Relaxed crystal structures

Ho2O2(CN2) (P-3m1), relaxed in rev-vdW-DF2:
{"group": "P-3m1", "cell": {"a": 3.683, "c": 8.15}, "sites": [["Ho", "2d", "1/3", "2/3", 0.323], ["C", "1a", 0, 0, 0], ["O", "2d", "1/3", "2/3", 0.6024], ["N", "2c", 0, 0, 0.1514]]}

RbSr(CO3)F (P-6m2), relaxed in rev-vdW-DF2:
{"group": "P-6m2", "cell": {"a": 5.3, "c": 4.792}, "sites": [["Rb", "1a", 0, 0, 0], ["Sr", "1d", "1/3", "2/3", 0.5], ["C", "1f", "2/3", "1/3", 0.5], ["O", "3k", 0.8081, 0.1919, 0.5], ["F", "1c", "1/3", "2/3", 0]]}

CCl2F2 (Fdd2), relaxed in rev-vdW-DF2:
{"group": "Fdd2", "cell": {"a": 10.267, "b": 15.01, "c": 5.122}, "sites": [["C", "8a", 0, 0, 0], ["Cl", "16b", 0.1162, 0.2159, 0.4435], ["F", "16b", 0.0373, 0.0679, 0.844]]}

La(CN2)F (Cmcm), relaxed in rev-vdW-DF2:
{"group": "Cmcm", "cell": {"a": 3.862, "b": 8.741, "c": 7.803}, "sites": [["La", "4c", 0, 0.277, 0.25], ["C", "4a", 0, 0, 0], ["N", "8f", 0, 0.1326, 0.5523], ["F", "4c", 0, 0.581, 0.25]]}

Na2Mg(CO3)2 (R-3), relaxed in rev-vdW-DF2:
{"group": "R-3", "cell": {"a": 4.956, "c": 16.333}, "sites": [["Na", "6c", 0, 0, 0.1982], ["Mg", "3a", 0, 0, 0], ["C", "6c", 0, 0, 0.4095], ["O", "18f", 0.0434, 0.4488, 0.2558]]}

K2CO3 (P63/mmc), relaxed in rev-vdW-DF2:
{"group": "P6_3/mmc", "cell": {"a": 5.761, "c": 6.767}, "sites": [["K", "2a", 0, 0, 0], ["K", "2c", "1/3", "2/3", 0.25], ["C", "2d", "1/3", "2/3", 0.75], ["O", "6h", 0.7969, 0.5938, 0.25]]}

K2Ca(CO3)2 (R-3m), relaxed in rev-vdW-DF2:
{"group": "R-3m", "cell": {"a": 5.398, "c": 17.889}, "sites": [["K", "6c", 0, 0, 0.2097], ["Ca", "3a", 0, 0, 0], ["C", "6c", 0, 0, 0.4125], ["O", "18h", 0.1387, 0.8613, 0.587]]}

ZnCO3 (R-3c), relaxed in rev-vdW-DF2:
{"group": "R-3c", "cell": {"a": 4.686, "c": 14.987}, "sites": [["Zn", "6b", 0, 0, 0], ["C", "6a", 0, 0, 0.25], ["O", "18e", 0.2762, 0, 0.25]]}

Ho2CF2 (P-3m1), relaxed in rev-vdW-DF2:
{"group": "P-3m1", "cell": {"a": 3.628, "c": 6.309}, "sites": [["Ho", "2d", "1/3", "2/3", 0.2126], ["C", "1a", 0, 0, 0], ["F", "2d", "1/3", "2/3", 0.6139]]}
